Relaxed structures: Pnma PdGe(011) on Pnna BiTaO4(010)

2 cells of PdGe(011) on 3 of BiTaO4(010), with [100] along [100]; the film is strained by +3.1% and −2.3% in the plane and −0.1% along its normal. The learned potential PET-MAD placed the film on the substrate, for up to three pairs of terminations. DFT then relaxed up to 6 Å on each side of the interface, with the rest of the substrate held and the rest of the film rigid, and the same atoms of each slab alone.

The interface (24 Bi, 32 Ge, 96 O, 32 Pd and 24 Ta atoms), relaxed in r2SCAN+rVV10:
208
Lattice="0 5.6338 0 -14.8889 0 0 0 0 48" pbc="T T F"
Bi -11.312 4.12 6.584
Bi -6.349 4.12 6.584
Bi -1.386 4.12 6.584
O -10.537 2.3 7.168
O -5.574 2.3 7.168
O -0.611 2.3 7.168
O -14.588 4.998 7.31
O -9.625 4.998 7.31
O -4.662 4.998 7.31
O -12.444 0.697 8.416
O -7.481 0.697 8.416
O -2.518 0.697 8.416
O -12.312 3.676 8.393
O -7.349 3.676 8.393
O -2.386 3.676 8.393
Ta -11.178 1.939 8.969
Ta -6.215 1.939 8.969
Ta -1.252 1.939 8.969
Ta -13.755 4.866 9.053
Ta -8.792 4.866 9.053
Ta -3.829 4.866 9.053
O -9.949 0.692 9.732
O -4.986 0.692 9.732
O -0.023 0.692 9.732
O -14.832 3.455 9.684
O -9.87 3.455 9.684
O -4.907 3.455 9.684
O -12.017 2.343 10.736
O -7.054 2.343 10.736
O -2.091 2.343 10.736
O -12.868 5.131 10.836
O -7.905 5.131 10.836
O -2.942 5.131 10.836
Bi -13.529 1.409 11.933
Bi -8.566 1.409 11.933
Bi -3.603 1.409 11.933
Bi -11.286 4.225 11.933
Bi -6.323 4.225 11.933
Bi -1.36 4.225 11.933
O -11.969 0.492 13.076
O -7.006 0.492 13.076
O -2.043 0.492 13.076
O -12.846 3.309 13.076
O -7.883 3.309 13.076
O -2.92 3.309 13.076
O -14.854 2.023 14.227
O -9.891 2.023 14.227
O -4.928 2.023 14.227
O -9.961 4.84 14.227
O -4.998 4.84 14.227
O -0.035 4.84 14.227
Ta -11.167 0.765 14.872
Ta -6.204 0.765 14.872
Ta -1.241 0.765 14.872
Ta -13.648 3.582 14.872
Ta -8.685 3.582 14.872
Ta -3.722 3.582 14.872
O -12.443 2.023 15.517
O -7.48 2.023 15.517
O -2.517 2.023 15.517
O -12.372 4.84 15.517
O -7.409 4.84 15.517
O -2.446 4.84 15.517
O -10.364 0.492 16.668
O -5.401 0.492 16.668
O -0.438 0.492 16.668
O -14.451 3.309 16.668
O -9.488 3.309 16.668
O -4.525 3.309 16.668
Bi -13.768 1.409 17.811
Bi -8.805 1.409 17.811
Bi -3.842 1.409 17.811
Bi -11.047 4.225 17.811
Bi -6.084 4.225 17.811
Bi -1.121 4.225 17.811
O -10.364 2.325 18.954
O -5.401 2.325 18.954
O -0.438 2.325 18.954
O -14.451 5.142 18.954
O -9.488 5.142 18.954
O -4.525 5.142 18.954
O -12.443 0.793 20.105
O -7.48 0.793 20.105
O -2.517 0.793 20.105
O -12.372 3.61 20.105
O -7.409 3.61 20.105
O -2.446 3.61 20.105
Ta -11.167 2.052 20.75
Ta -6.204 2.052 20.75
Ta -1.241 2.052 20.75
Ta -13.648 4.869 20.75
Ta -8.685 4.869 20.75
Ta -3.722 4.869 20.75
O -14.854 0.793 21.395
O -9.891 0.793 21.395
O -4.928 0.793 21.395
O -9.961 3.61 21.395
O -4.998 3.61 21.395
O -0.035 3.61 21.395
O -11.969 2.325 22.546
O -7.006 2.325 22.546
O -2.043 2.325 22.546
O -12.846 5.142 22.546
O -7.883 5.142 22.546
O -2.92 5.142 22.546
Bi -13.529 1.409 23.689
Bi -8.566 1.409 23.689
Bi -3.603 1.409 23.689
Bi -11.286 4.225 23.689
Bi -6.323 4.225 23.689
Bi -1.36 4.225 23.689
O -11.999 0.467 24.806
O -6.996 0.486 24.804
O -2.02 0.496 24.789
O -12.796 3.293 24.9
O -7.871 3.33 24.874
O -2.903 3.322 24.883
O -0.055 2.142 25.902
O -10.036 2.182 25.854
O -14.885 4.873 25.942
O -9.933 4.917 25.877
O -5.002 2.135 26.017
O -5.016 4.859 26.04
Ta -11.038 0.748 26.534
Ta -1.127 0.714 26.605
Ta -6.128 0.754 26.594
Ta -13.684 3.508 26.67
Ta -8.727 3.564 26.67
Ta -3.675 3.594 26.69
O -12.535 1.915 27.248
O -7.625 1.97 27.166
O -2.549 1.962 27.211
O -2.488 4.945 27.241
O -12.428 4.886 27.269
O -7.576 4.939 27.322
O -10.311 0.652 28.303
O -0.286 0.687 28.319
O -5.509 0.673 28.396
O -9.674 3.409 28.374
O -14.454 3.46 28.458
O -4.239 3.372 28.576
Bi -13.171 0.586 28.956
Bi -8.308 0.76 29.063
Bi -3.503 1.012 29.084
Ge -10.459 3.529 29.996
Ge -14.683 3.357 30.248
Ge -3.736 3.934 30.295
Ge -7.155 3.153 30.498
Pd -12.424 2.337 31.136
Pd -1.362 5.017 31.255
Pd -2.042 2.278 31.387
Pd -8.739 4.883 31.377
Pd -4.996 2.125 31.507
Pd -13.29 5.013 31.572
Pd -5.705 4.916 31.677
Pd -9.463 2.111 31.767
Ge -11.07 0.334 32.223
Ge -14.777 1.198 32.184
Ge -3.466 0.394 32.363
Ge -7.245 1.114 32.358
Ge -13.088 3.238 33.414
Ge -1.908 3.951 33.443
Ge -5.657 3.253 33.602
Ge -9.427 3.934 33.559
Pd -10.957 2.134 34.278
Pd -3.425 2.154 34.291
Pd -14.62 5.022 34.305
Pd -7.219 5.027 34.312
Pd -0.385 2.202 34.506
Pd -11.605 4.978 34.605
Pd -4.093 4.979 34.645
Pd -7.859 2.184 34.656
Ge -9.428 0.408 35.431
Ge -1.894 0.407 35.412
Ge -13.121 1.149 35.411
Ge -5.652 1.132 35.433
Ge -11.36 3.213 36.553
Ge -3.916 3.213 36.553
Ge -7.633 3.958 36.552
Ge -0.189 3.958 36.552
Pd -9.172 2.167 37.348
Pd -1.728 2.167 37.348
Pd -12.895 5.004 37.349
Pd -5.451 5.004 37.349
Pd -13.525 2.22 37.685
Pd -6.08 2.22 37.685
Pd -9.802 4.947 37.687
Pd -2.358 4.947 37.687
Ge -7.626 0.44 38.464
Ge -0.182 0.44 38.464
Ge -11.347 1.094 38.464
Ge -3.902 1.094 38.464
Ge -9.624 3.205 39.693
Ge -2.179 3.205 39.693
Ge -13.344 3.963 39.691
Ge -5.899 3.963 39.691
Pd -14.864 2.117 40.382
Pd -7.419 2.117 40.382
Pd -11.143 5.051 40.382
Pd -3.698 5.051 40.382
Pd -11.874 2.153 40.602
Pd -4.43 2.153 40.602
Pd -8.149 5.011 40.6
Pd -0.704 5.011 40.6
Ge -9.645 1.193 41.447
Ge -2.2 1.193 41.447
Ge -13.369 0.333 41.45
Ge -5.924 0.333 41.45

The strained slab of Pnma PdGe(011) alone (32 Ge and 32 Pd atoms), relaxed in r2SCAN+rVV10:
64
Lattice="0 5.6338 0 -14.8889 0 0 0 0 24" pbc="T T F"
Ge -14.703 3.176 6.501
Ge -7.258 3.176 6.501
Ge -10.98 4.01 6.501
Ge -3.535 4.01 6.501
Pd -12.472 2.208 7.41
Pd -5.028 2.208 7.41
Pd -8.75 4.978 7.41
Pd -1.306 4.978 7.411
Pd -9.504 2.246 7.63
Pd -2.059 2.246 7.63
Pd -13.226 4.939 7.629
Pd -5.781 4.939 7.629
Ge -11.005 0.388 8.252
Ge -3.561 0.388 8.252
Ge -14.727 1.165 8.251
Ge -7.283 1.165 8.251
Ge -13.101 3.261 9.536
Ge -5.657 3.261 9.536
Ge -9.38 3.925 9.537
Ge -1.935 3.925 9.537
Pd -10.922 2.143 10.294
Pd -3.478 2.143 10.294
Pd -14.645 5.043 10.293
Pd -7.2 5.043 10.293
Pd -7.817 2.202 10.617
Pd -0.372 2.202 10.617
Pd -11.539 4.984 10.618
Pd -4.095 4.984 10.618
Ge -9.365 0.421 11.436
Ge -1.921 0.421 11.436
Ge -13.088 1.131 11.434
Ge -5.643 1.131 11.434
Ge -11.31 3.221 12.562
Ge -3.865 3.221 12.562
Ge -7.583 3.966 12.56
Ge -0.138 3.966 12.56
Pd -9.121 2.175 13.356
Pd -1.677 2.175 13.356
Pd -12.845 5.012 13.357
Pd -5.4 5.012 13.357
Pd -13.474 2.228 13.693
Pd -6.03 2.228 13.693
Pd -9.752 4.955 13.695
Pd -2.307 4.955 13.695
Ge -7.575 0.448 14.473
Ge -0.131 0.448 14.473
Ge -11.296 1.102 14.472
Ge -3.852 1.102 14.472
Ge -9.573 3.213 15.701
Ge -2.129 3.213 15.701
Ge -13.293 3.971 15.7
Ge -5.849 3.971 15.7
Pd -14.813 2.125 16.39
Pd -7.369 2.125 16.39
Pd -11.092 5.059 16.39
Pd -3.648 5.059 16.39
Pd -11.824 2.161 16.611
Pd -4.379 2.161 16.611
Pd -8.098 5.019 16.608
Pd -0.654 5.019 16.608
Ge -13.318 0.341 17.459
Ge -5.874 0.341 17.459
Ge -9.594 1.201 17.455
Ge -2.15 1.201 17.455
